Relaxed structures from a DFT study of these cases:
- bulk wurtzite AlN; stress-free
- bulk rock-salt VN; stress-free
- a shorted capacitor of wurtzite AlN (0001) between V-ended VN(111) electrodes; 8 cation planes thick, rock-salt VN strained to fit the film, abrupt single-domain model

They can include metastable forms, forms that only their symmetry keeps from distorting, and reference structures, such as a clean host or a free molecule. Many lattices were held, and may come from another functional. Learned potentials proposed many of the starting structures, and made any amorphous part.

A periodic stack of film and electrode (56 Al, 92 N and 45 V atoms), relaxed in r2SCAN+rVV10 with its third lattice vector free:
193
Lattice="-1.5503 8.0558 0 -7.7517 2.6853 0 -3.8921 0.5153 32.5537" pbc="T T T"
Al -3.151 5.311 0.022
Al -4.706 7.927 0.007
N -4.689 2.608 1.83
N -1.591 2.602 1.835
N -7.789 7.968 1.813
N -6.214 5.29 1.873
N -3.143 5.266 1.889
N -4.707 7.965 1.887
N -9.318 10.628 1.862
Al -1.576 0.804 2.447
Al -6.24 3.49 2.468
Al -3.131 3.478 2.477
Al -7.789 6.176 2.453
Al -4.683 6.181 2.499
Al -1.583 6.17 2.474
Al -6.249 8.87 2.465
N -1.583 0.807 4.341
N -7.787 6.18 4.341
N -6.246 8.867 4.348
N -6.235 3.493 4.352
N -3.139 3.485 4.357
N -4.684 6.178 4.372
N -9.336 8.854 4.356
Al -7.788 2.595 4.952
Al -4.69 2.598 4.963
Al -1.583 2.594 4.954
Al -6.239 5.283 4.958
Al -3.135 5.277 4.963
Al -7.787 7.965 4.961
Al -4.686 7.974 4.953
N -7.788 2.597 6.837
N -4.688 2.598 6.844
N -1.584 2.598 6.838
N -6.24 5.283 6.84
N -3.136 5.281 6.844
N -7.787 7.967 6.842
N -4.687 7.972 6.838
Al -1.585 0.808 7.444
Al -6.239 3.494 7.445
Al -3.135 3.491 7.447
Al -7.788 6.178 7.448
Al -4.688 6.18 7.442
Al -9.338 8.863 7.445
Al -6.237 8.864 7.447
N -1.587 0.808 9.327
N -6.238 3.494 9.328
N -3.136 3.493 9.33
N -7.788 6.18 9.329
N -4.688 6.18 9.327
N -9.337 8.865 9.328
N -6.238 8.864 9.329
Al -7.788 2.599 9.933
Al -4.688 2.598 9.933
Al -9.337 5.283 9.934
Al -6.238 5.285 9.934
Al -3.137 5.286 9.932
Al -7.788 7.969 9.935
Al -4.688 7.969 9.933
N -7.789 2.599 11.816
N -4.689 2.597 11.816
N -9.337 5.284 11.817
N -6.24 5.285 11.818
N -3.137 5.287 11.816
N -7.787 7.97 11.819
N -4.688 7.968 11.817
Al -9.34 3.492 12.423
Al -6.239 3.495 12.422
Al -3.138 3.495 12.414
Al -7.789 6.182 12.428
Al -4.69 6.178 12.424
Al -9.336 8.866 12.424
Al -6.237 8.863 12.426
N -9.341 3.49 14.306
N -6.237 3.495 14.305
N -3.138 3.495 14.292
N -7.793 6.186 14.317
N -4.693 6.172 14.309
N -9.332 8.866 14.309
N -6.233 8.858 14.315
Al -7.788 2.604 14.921
Al -4.682 2.6 14.903
Al -9.349 5.281 14.908
Al -6.247 5.28 14.918
Al -3.134 5.282 14.903
Al -7.786 7.977 14.925
Al -4.68 7.957 14.924
N -7.783 2.607 16.796
N -4.678 2.597 16.785
N -9.36 5.279 16.787
N -6.263 5.28 16.815
N -3.127 5.281 16.783
N -4.675 7.938 16.815
N -7.778 7.985 16.836
Al -3.145 3.497 17.443
Al -4.682 6.134 17.436
Al -7.835 6.187 17.413
Al -6.202 8.864 17.422
Al -9.336 3.487 17.501
Al -6.23 3.491 17.463
Al -9.332 8.888 17.452
V -7.582 8.08 19.761
V -6.924 5.393 19.864
V -4.929 7.243 19.93
V -3.946 1.89 19.955
V -4.403 4.516 20.029
V -9.615 6.301 19.973
V -6.501 2.728 20.079
V -10.132 8.965 20.074
V -9.08 3.621 20.195
N -7.98 6.611 21.021
N -6.046 8.399 21.04
N -5.466 5.761 21.113
N -4.975 3.014 21.194
N -7.516 3.982 21.16
N -10.131 4.82 21.189
N -10.61 7.475 21.205
N -8.534 9.235 21.151
N -11.189 10.207 21.206
V -3.06 0.633 22.439
V -8.009 2.418 22.408
V -3.411 3.247 22.433
V -6.039 4.285 22.391
V -8.512 5.257 22.41
V -3.929 6.071 22.401
V -6.515 6.939 22.446
V -8.97 7.723 22.406
V -5.388 1.437 22.472
N -9.1 3.644 23.537
N -4.445 4.536 23.56
N -10.097 8.972 23.617
N -6.472 2.749 23.667
N -7.007 5.41 23.74
N -9.626 6.319 23.684
N -4.923 7.18 23.724
N -3.896 1.872 23.773
N -7.579 8.083 23.751
V -7.649 3.856 24.935
V -9.942 4.783 24.942
V -10.746 7.509 24.898
V -6.006 8.397 24.89
V -8.646 9.384 24.937
V -10.993 10.254 24.892
V -4.915 3.205 24.958
V -5.371 5.597 24.98
V -8.125 6.512 25
N -5.434 1.541 26.138
N -10.631 3.287 26.137
N -6.001 4.194 26.247
N -11.105 6.014 26.184
N -6.48 6.907 26.153
N -9.091 7.809 26.157
N -11.602 8.731 26.194
N -8.057 2.417 26.306
N -8.518 5.107 26.316
V -3.83 1.826 27.412
V -6.463 2.595 27.421
V -9.177 3.639 27.43
V -6.871 5.482 27.446
V -4.932 7.124 27.446
V -7.546 8.114 27.428
V -4.381 4.569 27.466
V -9.61 6.365 27.48
V -10.06 8.925 27.533
N -4.942 3.013 28.749
N -7.525 3.886 28.739
N -10.129 4.864 28.817
N -7.979 6.606 28.824
N -5.92 8.417 28.751
N -11.124 10.178 28.822
N -5.435 5.698 28.864
N -10.619 7.505 28.912
N -8.523 9.236 28.857
V -3.951 1.895 30.035
V -6.528 2.717 29.974
V -9.069 3.678 29.972
V -7.042 5.27 30.018
V -9.489 6.309 30.044
V -4.915 7.252 30.022
V -7.332 8.057 30.041
V -4.476 4.424 30.059
V -10.06 9.02 30.191
N -8.562 4.947 31.75
N -5.534 4.944 31.843
N -10.169 7.546 31.829
N -11.585 10.274 31.784
N -7.036 2.148 31.918
N -7.055 7.585 32.038
N -11.636 4.873 32.064
Al -8.525 3.126 32.498
Al -5.461 3.075 32.465
Al -10.133 5.776 32.547
Al -11.702 8.485 32.471
Al -5.471 8.469 32.493
